Relaxed structures from a DFT study of Ta(CH3)2 adsorbed on Al-terminated Al3Ta(110)

They can include metastable forms and reference structures, such as a clean host or a free molecule. Learned potentials proposed many of the starting structures, and made any amorphous part.

A slab (Al66C2H6Ta19), relaxed in rev-vdW-DF2 with the first 48 atoms held:
93
Lattice="10.8783 0 0 -2.7196 12.8247 0 0 0 25" pbc="T T F"
Al 1.36 2.138 6
Al 4.079 2.138 6
Al 6.799 2.138 6
Al 9.518 2.138 6
Al -1.36 6.412 6
Al 1.36 6.412 6
Al 4.079 6.412 6
Al 6.799 6.412 6
Al -1.36 10.687 6
Al 1.36 10.687 6
Al 4.079 10.687 6
Al 6.799 10.687 6
Al 0 0 7.36
Ta 2.72 0 7.36
Al 5.439 0 7.36
Ta 8.159 0 7.36
Ta 0 4.275 7.36
Al 2.72 4.275 7.36
Ta 5.439 4.275 7.36
Al 8.159 4.275 7.36
Al 0 8.55 7.36
Ta 2.72 8.55 7.36
Al 5.439 8.55 7.36
Ta 8.159 8.55 7.36
Al 1.36 2.138 8.72
Al 4.079 2.138 8.72
Al 6.799 2.138 8.72
Al 9.518 2.138 8.72
Al -1.36 6.412 8.72
Al 1.36 6.412 8.72
Al 4.079 6.412 8.72
Al 6.799 6.412 8.72
Al -1.36 10.687 8.72
Al 1.36 10.687 8.72
Al 4.079 10.687 8.72
Al 6.799 10.687 8.72
Ta 0 0 10.079
Al 2.72 0 10.079
Ta 5.439 0 10.079
Al 8.159 0 10.079
Al 0 4.275 10.079
Ta 2.72 4.275 10.079
Al 5.439 4.275 10.079
Ta 8.159 4.275 10.079
Ta 0 8.55 10.079
Al 2.72 8.55 10.079
Ta 5.439 8.55 10.079
Al 8.159 8.55 10.079
Al 1.359 2.138 11.408
Al 4.08 2.132 11.436
Al 6.798 2.132 11.435
Al 9.519 2.139 11.409
Al -1.359 6.412 11.407
Al 1.359 6.411 11.409
Al 4.08 6.418 11.435
Al 6.798 6.418 11.437
Al -1.359 10.687 11.414
Al 1.36 10.69 11.413
Al 4.08 10.687 11.413
Al 6.8 10.684 11.413
Ta 5.438 4.275 12.699
Ta 2.717 0.01 12.79
Ta 8.16 0.002 12.792
Ta 0 4.275 12.79
Ta 2.719 8.547 12.792
Ta 8.162 8.54 12.79
Al 5.439 0.011 12.99
Al 2.723 4.276 12.98
Al 8.154 4.274 12.982
Al 5.44 8.539 12.99
Al 0 8.56 12.998
Al 8.159 12.815 12.998
Al 1.35 2.13 14.052
Al 4.082 2.115 14.149
Al 9.528 2.127 14.052
Al -1.348 6.421 14.051
Al 1.352 6.422 14.053
Al 4.081 6.436 14.148
Al 6.799 6.438 14.15
Al -1.36 10.687 14.054
Al 1.357 10.69 14.056
Al 4.079 10.687 14.055
Al 6.802 10.685 14.056
Al 6.799 2.11 14.151
Ta 5.451 4.275 15.431
H 2.704 4.274 16.431
H 8.203 4.279 16.432
C 3.749 4.275 16.778
C 7.156 4.277 16.772
H 3.883 3.386 17.43
H 7.017 3.38 17.413
H 3.883 5.172 17.42
H 7.014 5.168 17.421

A slab (Al66C2H6Ta19), relaxed in rev-vdW-DF2 with the first 48 atoms held:
93
Lattice="10.8783 0 0 -2.7196 12.8247 0 0 0 25" pbc="T T F"
Al 1.36 2.138 6
Al 4.079 2.138 6
Al 6.799 2.138 6
Al 9.518 2.138 6
Al -1.36 6.412 6
Al 1.36 6.412 6
Al 4.079 6.412 6
Al 6.799 6.412 6
Al -1.36 10.687 6
Al 1.36 10.687 6
Al 4.079 10.687 6
Al 6.799 10.687 6
Al 0 0 7.36
Ta 2.72 0 7.36
Al 5.439 0 7.36
Ta 8.159 0 7.36
Ta 0 4.275 7.36
Al 2.72 4.275 7.36
Ta 5.439 4.275 7.36
Al 8.159 4.275 7.36
Al 0 8.55 7.36
Ta 2.72 8.55 7.36
Al 5.439 8.55 7.36
Ta 8.159 8.55 7.36
Al 1.36 2.138 8.72
Al 4.079 2.138 8.72
Al 6.799 2.138 8.72
Al 9.518 2.138 8.72
Al -1.36 6.412 8.72
Al 1.36 6.412 8.72
Al 4.079 6.412 8.72
Al 6.799 6.412 8.72
Al -1.36 10.687 8.72
Al 1.36 10.687 8.72
Al 4.079 10.687 8.72
Al 6.799 10.687 8.72
Ta 0 0 10.079
Al 2.72 0 10.079
Ta 5.439 0 10.079
Al 8.159 0 10.079
Al 0 4.275 10.079
Ta 2.72 4.275 10.079
Al 5.439 4.275 10.079
Ta 8.159 4.275 10.079
Ta 0 8.55 10.079
Al 2.72 8.55 10.079
Ta 5.439 8.55 10.079
Al 8.159 8.55 10.079
Al 1.361 2.136 11.45
Al 4.08 2.131 11.407
Al 6.798 2.134 11.394
Al 9.514 2.127 11.414
Al 1.365 6.423 11.415
Al 4.08 6.416 11.394
Al 6.799 6.419 11.407
Al -1.36 10.688 11.42
Al 1.358 10.68 11.417
Al 4.079 10.687 11.416
Al 6.8 10.694 11.416
Al -1.361 6.414 11.45
Ta 0 4.274 12.708
Ta 8.156 0.023 12.797
Ta 5.439 4.275 12.782
Ta 2.722 8.527 12.797
Ta 8.156 8.552 12.79
Ta 0.002 12.823 12.791
Al 0.001 0.018 13.032
Al 2.725 4.282 12.968
Al 8.154 4.269 12.972
Al -0.001 8.534 13.03
Al 5.444 8.566 12.999
Al 2.714 12.809 12.999
Al 6.76 2.126 14.012
Al 4.116 6.423 14.013
Al 4.078 2.134 14.052
Al 6.797 6.417 14.052
Al -1.36 10.687 14.061
Al 1.364 10.682 14.059
Al 4.079 10.687 14.054
Al 6.795 10.693 14.058
Al 1.376 2.13 14.181
Al 9.498 2.115 14.158
Al 1.378 6.433 14.158
Al 9.499 6.428 14.186
Ta -0.011 4.281 15.301
H 8.96 1.897 16.387
C 9.424 2.9 16.355
C 1.445 5.646 16.357
H 1.912 6.648 16.389
H 8.633 3.603 16.681
H 2.232 4.941 16.686
H 10.209 2.838 17.148
H 0.657 5.712 17.147

A slab (Al66C2H6Ta19), relaxed in rev-vdW-DF2 with the first 48 atoms held:
93
Lattice="10.8783 0 0 -2.7196 12.8247 0 0 0 25" pbc="T T F"
Al 1.36 2.138 6
Al 4.079 2.138 6
Al 6.799 2.138 6
Al 9.518 2.138 6
Al -1.36 6.412 6
Al 1.36 6.412 6
Al 4.079 6.412 6
Al 6.799 6.412 6
Al -1.36 10.687 6
Al 1.36 10.687 6
Al 4.079 10.687 6
Al 6.799 10.687 6
Al 0 0 7.36
Ta 2.72 0 7.36
Al 5.439 0 7.36
Ta 8.159 0 7.36
Ta 0 4.275 7.36
Al 2.72 4.275 7.36
Ta 5.439 4.275 7.36
Al 8.159 4.275 7.36
Al 0 8.55 7.36
Ta 2.72 8.55 7.36
Al 5.439 8.55 7.36
Ta 8.159 8.55 7.36
Al 1.36 2.138 8.72
Al 4.079 2.138 8.72
Al 6.799 2.138 8.72
Al 9.518 2.138 8.72
Al -1.36 6.412 8.72
Al 1.36 6.412 8.72
Al 4.079 6.412 8.72
Al 6.799 6.412 8.72
Al -1.36 10.687 8.72
Al 1.36 10.687 8.72
Al 4.079 10.687 8.72
Al 6.799 10.687 8.72
Ta 0 0 10.079
Al 2.72 0 10.079
Ta 5.439 0 10.079
Al 8.159 0 10.079
Al 0 4.275 10.079
Ta 2.72 4.275 10.079
Al 5.439 4.275 10.079
Ta 8.159 4.275 10.079
Ta 0 8.55 10.079
Al 2.72 8.55 10.079
Ta 5.439 8.55 10.079
Al 8.159 8.55 10.079
Al 1.368 2.129 11.412
Al 4.09 2.141 11.414
Al 6.808 2.147 11.42
Al 9.525 2.133 11.418
Al 1.357 6.413 11.404
Al 4.077 6.403 11.398
Al 6.794 6.404 11.437
Al 1.357 10.686 11.403
Al 4.078 10.697 11.399
Al 6.794 10.697 11.436
Al -1.353 6.412 11.459
Al -1.353 10.686 11.46
Ta 8.117 8.55 12.672
Ta 0.026 4.264 12.78
Ta 5.453 4.305 12.805
Ta 2.711 8.551 12.788
Ta 0.029 12.823 12.774
Ta 5.452 12.807 12.811
Al 5.418 8.553 12.919
Al 5.455 0.026 12.984
Al 2.736 4.253 12.982
Al 8.178 4.307 13.023
Al -2.7 12.787 13.021
Al -0.044 8.547 13.101
Al 1.394 6.39 14.047
Al 4.079 6.403 14.022
Al 1.394 10.708 14.046
Al 4.081 10.701 14.024
Al 1.387 2.13 14.051
Al 4.107 2.147 14.055
Al 6.824 2.139 14.065
Al 9.543 2.133 14.059
Al 6.854 6.467 14.232
Al 6.855 10.633 14.235
Al -1.264 6.284 14.267
Al -1.265 10.809 14.264
Ta 8.397 8.546 15.193
C 6.871 7.005 16.322
C 6.873 10.097 16.322
H 6.813 5.922 16.537
H 6.823 11.178 16.543
H 5.935 7.465 16.675
H 5.936 9.64 16.676
H 7.691 7.327 17.012
H 7.695 9.767 17.008

A slab (Al66C2H6Ta19), relaxed in rev-vdW-DF2 with the first 48 atoms held:
93
Lattice="10.8783 0 0 -2.7196 12.8247 0 0 0 25" pbc="T T F"
Al 1.36 2.138 6
Al 4.079 2.138 6
Al 6.799 2.138 6
Al 9.518 2.138 6
Al -1.36 6.412 6
Al 1.36 6.412 6
Al 4.079 6.412 6
Al 6.799 6.412 6
Al -1.36 10.687 6
Al 1.36 10.687 6
Al 4.079 10.687 6
Al 6.799 10.687 6
Al 0 0 7.36
Ta 2.72 0 7.36
Al 5.439 0 7.36
Ta 8.159 0 7.36
Ta 0 4.275 7.36
Al 2.72 4.275 7.36
Ta 5.439 4.275 7.36
Al 8.159 4.275 7.36
Al 0 8.55 7.36
Ta 2.72 8.55 7.36
Al 5.439 8.55 7.36
Ta 8.159 8.55 7.36
Al 1.36 2.138 8.72
Al 4.079 2.138 8.72
Al 6.799 2.138 8.72
Al 9.518 2.138 8.72
Al -1.36 6.412 8.72
Al 1.36 6.412 8.72
Al 4.079 6.412 8.72
Al 6.799 6.412 8.72
Al -1.36 10.687 8.72
Al 1.36 10.687 8.72
Al 4.079 10.687 8.72
Al 6.799 10.687 8.72
Ta 0 0 10.079
Al 2.72 0 10.079
Ta 5.439 0 10.079
Al 8.159 0 10.079
Al 0 4.275 10.079
Ta 2.72 4.275 10.079
Al 5.439 4.275 10.079
Ta 8.159 4.275 10.079
Ta 0 8.55 10.079
Al 2.72 8.55 10.079
Ta 5.439 8.55 10.079
Al 8.159 8.55 10.079
Al 1.361 2.135 11.433
Al 4.081 2.136 11.405
Al 6.798 2.138 11.392
Al 9.517 2.126 11.416
Al 1.36 6.423 11.428
Al 4.083 6.418 11.406
Al 6.804 6.415 11.414
Al -1.362 10.684 11.416
Al 1.359 10.686 11.412
Al 4.077 10.688 11.413
Al 6.799 10.692 11.418
Al -1.356 6.414 11.461
Ta 0.009 4.253 12.717
Ta 8.152 0.024 12.798
Ta 5.435 4.278 12.786
Ta 8.156 8.542 12.797
Ta 2.722 8.551 12.778
Ta -0.003 12.823 12.798
Al 10.873 0.009 13.02
Al 2.72 4.297 12.969
Al 8.159 4.276 12.982
Al -0.001 8.543 12.984
Al 5.438 8.562 13.004
Al 2.71 12.811 12.996
Al 4.072 2.135 14.044
Al 6.746 2.127 14.006
Al 1.357 2.127 14.119
Al 4.082 6.428 14.051
Al 6.788 6.422 14.063
Al 1.358 6.468 14.121
Al -1.365 10.684 14.06
Al 1.367 10.683 14.054
Al 4.082 10.696 14.053
Al 6.796 10.689 14.061
Al 9.482 2.099 14.165
Al -1.348 6.442 14.24
Ta -0.071 4.222 15.367
H 2.697 4.523 16.276
H 8.69 2.02 16.396
C 9.329 2.919 16.405
H 8.659 3.76 16.692
C 1.673 4.406 16.665
H 10.065 2.744 17.22
H 1.675 3.502 17.309
H 1.469 5.278 17.323

A slab (Al66C2H6Ta19), relaxed in rev-vdW-DF2 with the first 48 atoms held:
93
Lattice="10.8783 0 0 -2.7196 12.8247 0 0 0 25" pbc="T T F"
Al 1.36 2.138 6
Al 4.079 2.138 6
Al 6.799 2.138 6
Al 9.518 2.138 6
Al -1.36 6.412 6
Al 1.36 6.412 6
Al 4.079 6.412 6
Al 6.799 6.412 6
Al -1.36 10.687 6
Al 1.36 10.687 6
Al 4.079 10.687 6
Al 6.799 10.687 6
Al 0 0 7.36
Ta 2.72 0 7.36
Al 5.439 0 7.36
Ta 8.159 0 7.36
Ta 0 4.275 7.36
Al 2.72 4.275 7.36
Ta 5.439 4.275 7.36
Al 8.159 4.275 7.36
Al 0 8.55 7.36
Ta 2.72 8.55 7.36
Al 5.439 8.55 7.36
Ta 8.159 8.55 7.36
Al 1.36 2.138 8.72
Al 4.079 2.138 8.72
Al 6.799 2.138 8.72
Al 9.518 2.138 8.72
Al -1.36 6.412 8.72
Al 1.36 6.412 8.72
Al 4.079 6.412 8.72
Al 6.799 6.412 8.72
Al -1.36 10.687 8.72
Al 1.36 10.687 8.72
Al 4.079 10.687 8.72
Al 6.799 10.687 8.72
Ta 0 0 10.079
Al 2.72 0 10.079
Ta 5.439 0 10.079
Al 8.159 0 10.079
Al 0 4.275 10.079
Ta 2.72 4.275 10.079
Al 5.439 4.275 10.079
Ta 8.159 4.275 10.079
Ta 0 8.55 10.079
Al 2.72 8.55 10.079
Ta 5.439 8.55 10.079
Al 8.159 8.55 10.079
Al 1.357 2.131 11.409
Al 4.071 2.15 11.439
Al 6.807 2.147 11.421
Al 9.519 2.134 11.406
Al -1.36 6.412 11.413
Al 1.361 6.415 11.416
Al 4.079 6.412 11.417
Al 6.798 6.41 11.416
Al -1.361 10.69 11.406
Al 1.352 10.678 11.421
Al 4.088 10.675 11.438
Al 6.802 10.694 11.409
Al 5.439 0 12.722
Ta 8.167 0.013 12.793
Ta 0.003 4.279 12.792
Ta 5.447 4.274 12.794
Ta 8.156 8.546 12.792
Ta 2.712 8.551 12.794
Ta -0.008 12.812 12.793
Al 0 0 13.018
Al 2.725 4.262 13.013
Al 8.16 4.271 13.021
Al -0.001 8.553 13.021
Al 5.433 8.562 13.013
Al 1.353 2.133 14.044
Al 9.542 2.134 14.031
Al -1.384 10.691 14.031
Al 6.806 10.692 14.044
Al 4.1 2.092 14.138
Al 6.787 2.127 14.118
Al -1.36 6.412 14.052
Al 1.365 6.413 14.051
Al 4.079 6.412 14.058
Al 6.793 6.412 14.052
Al 1.371 10.697 14.118
Al 4.058 10.733 14.137
Ta 5.438 -0.001 15.322
C 6.685 1.323 16.532
H 7.337 2.212 16.519
H 0.822 10.609 16.525
C 1.475 11.497 16.527
H 7.323 0.499 16.933
H 0.841 12.325 16.927
H 5.876 1.558 17.263
H 2.29 11.266 17.254
